Relaxed surfaces of SbAs3 (Cm)

Miller indices refer to the conventional cell with roughly a = 11.3 Å, b = 3.8 Å, c = 4.5 Å, beta = 90.5°. A slab's termination, or an adsorbate's site, needn't be the most stable one. Unless it was free, the lattice is the bulk crystal's, which may come from another functional.

A (010) slab (21 As and 7 Sb atoms), relaxed in r2SCAN+rVV10:
28
Lattice="4.6873 0 0 -0.2333 11.407 0 0 0 25.726" pbc="T T F"
As 2.187 6.843 7.045
Sb 0.094 1.007 7.342
As 4.124 9.842 7.467
As 2.191 4.576 7.666
Sb 0.116 7.093 8.685
As 2.247 1.191 8.889
As 4.197 4.414 9.074
As 2.438 10.164 9.202
As 1.96 7.13 10.816
Sb 0.385 1.488 10.918
As 2.548 4.745 10.988
As 4.147 10.293 11.014
As 2.225 1.386 12.863
As 4.182 4.691 12.863
Sb 0.229 7.278 12.863
As 2.514 10.384 12.863
As 2.548 4.745 14.738
As 4.147 10.293 14.712
Sb 0.385 1.488 14.808
As 1.96 7.13 14.91
As 2.438 10.164 16.524
As 4.197 4.414 16.652
As 2.247 1.191 16.837
Sb 0.116 7.093 17.04
As 2.191 4.576 18.06
As 4.124 9.842 18.259
Sb 0.094 1.007 18.384
As 2.187 6.843 18.681

A (401) slab (21 As and 7 Sb atoms), relaxed in r2SCAN+rVV10 with the first 12 atoms held:
28
Lattice="3.8153 0 0 1.9077 11.0731 0 0 0 30.5459" pbc="T T F"
As 3.815 7.888 11.969
As 1.908 9.295 12.817
Sb 1.908 4.53 12.984
As 3.815 6.198 13.749
As 1.908 0.832 14.383
As 3.815 2.24 15.231
Sb 1.908 8.547 15.398
As 3.815 10.216 16.163
As 1.908 4.85 16.797
As 3.815 6.258 17.645
Sb 3.815 1.492 17.812
As 1.908 3.16 18.577
As 1.909 10.593 7.183
As 1.909 1 7.901
Sb 3.817 7.392 8.084
As 1.909 8.906 9.019
As 3.815 3.783 9.516
As 1.908 5.225 10.335
Sb 1.908 0.437 10.501
As 3.816 2.091 11.303
As 1.907 8.892 19.332
As 3.815 10.333 20.13
Sb 3.816 5.524 20.286
As 1.908 7.189 21.099
As 3.81 2.049 21.49
As 1.903 3.361 22.379
Sb 3.813 9.848 22.753
As 3.813 0.496 23.423

A (40-1) slab (18 As and 6 Sb atoms), relaxed in r2SCAN+rVV10 with the first 10 atoms held:
24
Lattice="3.8153 0 0 1.9077 10.8739 0 0 0 28.4236" pbc="T T F"
As 1.908 7.841 11.449
Sb 1.908 1.902 12.057
As 3.815 5.251 13.047
As 3.815 0.456 13.187
As 1.908 3.851 13.908
Sb 3.815 8.785 14.516
As 3.815 1.26 15.506
As 1.908 7.339 15.646
As 3.815 10.734 16.366
Sb 3.815 4.794 16.974
Sb 1.906 10.206 7.278
As 1.911 2.038 7.936
As 3.814 8.573 8.192
As 3.819 1.152 9.247
Sb 1.906 5.893 9.602
As 3.816 9.222 10.551
As 3.813 4.434 10.721
As 1.907 8.16 17.98
As 1.907 3.351 18.116
As 3.814 6.751 18.837
Sb 3.815 0.761 19.432
As 1.908 4.139 20.421
As 3.815 10.233 20.426
As 3.815 2.751 21.266

A (40-1) slab (18 As and 6 Sb atoms), relaxed in r2SCAN+rVV10 with the first 10 atoms held:
24
Lattice="3.8153 0 0 1.9077 10.8739 0 0 0 28.4236" pbc="T T F"
As 1.908 7.841 11.449
Sb 1.908 1.902 12.057
As 3.815 5.251 13.047
As 3.815 0.456 13.187
As 1.908 3.851 13.908
Sb 3.815 8.785 14.516
As 3.815 1.26 15.506
As 1.908 7.339 15.646
As 3.815 10.734 16.366
Sb 3.815 4.794 16.974
Sb 1.908 10.23 7.282
As 1.908 2.167 7.977
As 3.816 8.605 8.199
As 3.816 1.197 9.222
Sb 1.907 5.889 9.601
As 3.815 9.231 10.564
As 3.815 4.432 10.719
As 1.904 8.156 17.98
As 1.907 3.358 18.129
As 3.811 6.748 18.836
Sb 3.813 0.773 19.457
As 1.906 4.15 20.434
As 3.812 10.235 20.442
As 3.813 2.766 21.288
